Relaxed structures: monolayer ZrSe2 on VSe2

The learned potential PET-MAD placed the sheet on the contact. DFT then relaxed the sheet and the contact's outer planes.

The sheet on a slab of the contact (Se50V18Zr7), relaxed in r2SCAN+rVV10:
75
Lattice="-1.8962 9.8527 0 -7.5846 -6.5685 0 0 0 29.8442" pbc="T T F"
Se -6.953 -4.744 7.045
Se -4.424 -2.554 7.045
Se -7.585 -1.46 7.045
Se -1.896 -0.365 7.045
Se -5.056 0.73 7.045
Se -8.217 1.825 7.045
Se -2.528 2.919 7.045
Se -5.689 4.014 7.045
Se -3.16 6.204 7.045
V -6.321 -2.919 8.603
V -3.792 -0.73 8.603
V -6.953 0.365 8.603
V -1.264 1.46 8.603
V -4.424 2.554 8.603
V -7.585 3.649 8.603
V -1.896 4.744 8.603
V -5.056 5.839 8.603
V -2.528 8.028 8.603
Se -5.056 -4.379 10.141
Se -2.528 -2.19 10.141
Se -5.689 -1.095 10.141
Se 0 0 10.141
Se -3.16 1.095 10.141
Se -6.321 2.189 10.141
Se -0.632 3.284 10.141
Se -3.792 4.379 10.141
Se -1.264 6.569 10.141
Se -6.955 -4.735 13.204
Se -4.419 -2.552 13.211
Se -7.59 -1.462 13.206
Se -1.901 -0.356 13.209
Se -5.059 0.73 13.21
Se -8.221 1.821 13.204
Se -2.531 2.929 13.204
Se -5.68 4.017 13.204
Se -3.158 6.203 13.204
V -6.316 -2.911 14.746
V -3.796 -0.724 14.748
V -6.962 0.348 14.745
V -1.276 1.482 14.746
V -4.418 2.556 14.75
V -7.579 3.651 14.731
V -5.038 5.841 14.75
V -2.541 8.027 14.744
V -1.901 4.745 14.76
Se -7.585 -6.556 16.274
Se -8.207 -3.277 16.31
Se -2.531 -2.181 16.311
Se -5.689 -1.095 16.312
Se -3.161 1.099 16.312
Se -6.33 2.183 16.283
Se -3.794 4.374 16.318
Se -6.944 5.469 16.286
Se -1.275 6.577 16.307
Se -5.746 -3.81 19.693
Se -7.623 -0.531 19.681
Se -3.841 -0.535 19.684
Se -1.948 2.746 19.676
Se -5.732 2.759 19.693
Se -3.843 6.04 19.676
Se -1.943 9.313 19.699
Zr -1.944 4.941 21.233
Zr -7.634 -4.909 21.255
Zr -5.736 -1.627 21.26
Zr -1.945 -1.625 21.257
Zr -7.633 1.655 21.259
Zr -3.842 1.658 21.252
Zr -5.734 4.943 21.253
Se -7.641 -2.72 22.817
Se -3.838 -2.722 22.823
Se -5.735 0.563 22.823
Se -1.948 0.565 22.821
Se -7.632 3.849 22.818
Se -3.835 3.851 22.814
Se -1.944 7.122 22.816
